Relaxed structures: Pnma SrCaSn(100) on R-3c Al2O3(01-12)

1 cell of SrCaSn(100) on 2 of Al2O3(01-12), with [010] along [01-1-1]; the film is strained by −0.5% and −1.1% in the plane and +0.7% along its normal. The learned potential PET-MAD placed the film on the substrate, for up to three pairs of terminations. DFT then relaxed up to 6 Å on each side of the interface, with the rest of the substrate held and the rest of the film rigid, and the same atoms of each slab alone.

The interface (40 Al, 12 Ca, 60 O, 12 Sn and 12 Sr atoms), relaxed in r2SCAN+rVV10:
136
Lattice="0 5.1145 0 -9.4981 0 0 0 0 56" pbc="T T F"
O -6.357 1.017 6.921
O -1.608 1.017 6.921
O -5.515 3.575 6.922
O -0.766 3.575 6.922
Al -4.884 0.123 7.33
Al -0.135 0.123 7.33
Al -6.988 2.68 7.33
Al -2.239 2.68 7.33
O -8.568 1.597 7.835
O -3.819 1.597 7.835
O -8.053 4.154 7.836
O -3.304 4.154 7.836
Al -7.141 0.474 8.611
Al -2.392 0.474 8.611
Al -9.48 3.032 8.611
Al -4.731 3.032 8.611
O -6.388 2.291 9.06
O -1.639 2.291 9.06
O -5.484 4.849 9.061
O -0.735 4.849 9.061
O -7.86 0.562 10.337
O -3.111 0.562 10.337
O -8.762 3.118 10.337
O -4.013 3.118 10.337
Al -7.122 2.348 10.723
Al -2.373 2.348 10.723
Al -4.75 4.905 10.724
Al -0.001 4.905 10.724
O -5.669 1.233 11.43
O -0.92 1.233 11.43
O -6.203 3.791 11.43
O -1.454 3.791 11.43
Al -7.124 0.119 12.138
Al -2.375 0.119 12.138
Al -4.749 2.676 12.138
Al 0 2.676 12.138
O -7.851 1.909 12.494
O -3.102 1.909 12.494
O -8.771 4.466 12.494
O -4.022 4.466 12.494
O -6.396 0.206 13.839
O -1.647 0.206 13.839
O -5.476 2.763 13.839
O -0.727 2.763 13.839
Al -7.124 1.996 14.194
Al -2.375 1.996 14.194
Al -4.749 4.553 14.194
Al 0 4.553 14.194
O -8.578 0.881 14.902
O -3.829 0.881 14.902
O -8.044 3.438 14.902
O -3.295 3.438 14.902
Al -4.749 2.323 15.61
Al 0 2.323 15.61
Al -7.124 4.881 15.61
Al -2.375 4.881 15.61
O -6.396 1.556 15.966
O -1.647 1.556 15.966
O -5.476 4.114 15.966
O -0.727 4.114 15.966
O -8.771 2.411 17.311
O -4.022 2.411 17.311
O -7.851 4.968 17.311
O -3.102 4.968 17.311
Al -7.124 1.643 17.666
Al -2.375 1.643 17.666
Al -4.749 4.201 17.666
Al 0 4.201 17.666
O -5.668 0.529 18.365
O -0.917 0.527 18.364
O -6.206 3.088 18.367
O -1.454 3.081 18.365
Al -9.491 1.965 19.08
Al -4.749 1.966 19.083
Al -7.126 4.534 19.081
Al -2.378 4.521 19.059
O -7.851 1.205 19.47
O -3.104 1.188 19.456
O -8.767 3.756 19.463
O -4.02 3.763 19.452
O -1.632 4.577 20.73
O -5.462 2.039 20.758
O -0.733 2.023 20.76
O -6.417 4.598 20.758
Al -7.076 1.284 21.201
Al -2.381 1.252 21.169
Al -9.47 3.85 21.173
Al -4.789 3.837 21.15
O -3.297 2.692 21.877
O -3.797 0.129 21.957
O -8.554 0.169 21.958
O -8.055 2.713 21.953
Al -2.303 4.128 22.412
Al -0.086 1.649 22.484
Al -4.77 1.699 22.623
Al -7.088 4.216 22.57
O -5.53 3.357 22.848
O -1.545 0.685 22.9
O -6.287 0.759 22.904
O -0.764 3.321 22.898
Sr -4.977 4.586 24.832
Ca -1.037 4.609 24.969
Sn -3.153 2.093 25.789
Sn -7.875 4.556 26.372
Ca -6.247 2.025 27.056
Sr -0.421 2.009 27.949
Sr -3.783 4.577 28.497
Ca -7.521 4.562 29.52
Sn -5.779 2.005 30.259
Sn -1.026 4.562 30.516
Ca -2.751 2.012 31.247
Sr -8.549 2.01 32.326
Sr -5.101 4.571 32.692
Ca -1.401 4.568 33.767
Sn -3.121 2.016 34.495
Sn -7.872 4.577 34.762
Ca -6.148 2.014 35.487
Sr -0.352 2.015 36.563
Sr -3.801 4.567 36.929
Ca -7.499 4.571 38.008
Sn -5.779 2.005 38.739
Sn -1.026 4.562 38.996
Ca -2.751 2.012 39.727
Sr -8.549 2.01 40.806
Sr -5.101 4.571 41.172
Ca -1.401 4.568 42.247
Sn -3.121 2.016 42.975
Sn -7.872 4.577 43.242
Ca -6.136 2.018 43.934
Sr -0.333 2.019 45.049
Sr -3.775 4.575 45.48
Ca -7.391 4.576 46.453
Sn -5.744 2.018 47.082
Sn -0.954 4.576 47.713
Ca -2.93 2.021 48.345
Sr -8.518 2.017 48.974

The strained slab of Pnma SrCaSn(100) alone (12 Ca, 12 Sn and 12 Sr atoms), relaxed in r2SCAN+rVV10:
36
Lattice="0 5.1145 0 -9.4981 0 0 0 0 38.4" pbc="T T F"
Sr -5.036 4.534 6.986
Ca -1.17 4.534 7.608
Sn -3.13 1.976 8.26
Sn -7.83 4.534 8.84
Ca -6.198 1.977 9.487
Sr -0.328 1.976 10.463
Sr -3.764 4.534 10.913
Ca -7.461 4.534 11.997
Sn -5.726 1.976 12.713
Sn -0.973 4.532 12.97
Ca -2.698 1.982 13.701
Sr -8.496 1.981 14.78
Sr -5.048 4.541 15.146
Ca -1.347 4.538 16.221
Sn -3.068 1.986 16.949
Sn -7.819 4.547 17.216
Ca -6.095 1.984 17.941
Sr -0.299 1.985 19.017
Sr -3.748 4.537 19.383
Ca -7.446 4.541 20.462
Sn -5.726 1.976 21.192
Sn -0.973 4.532 21.45
Ca -2.698 1.982 22.181
Sr -8.496 1.981 23.26
Sr -5.048 4.541 23.626
Ca -1.347 4.538 24.701
Sn -3.068 1.986 25.429
Sn -7.819 4.547 25.696
Ca -6.083 1.988 26.388
Sr -0.28 1.989 27.503
Sr -3.722 4.545 27.934
Ca -7.338 4.546 28.907
Sn -5.691 1.988 29.536
Sn -0.901 4.546 30.167
Ca -2.877 1.991 30.799
Sr -8.465 1.987 31.428
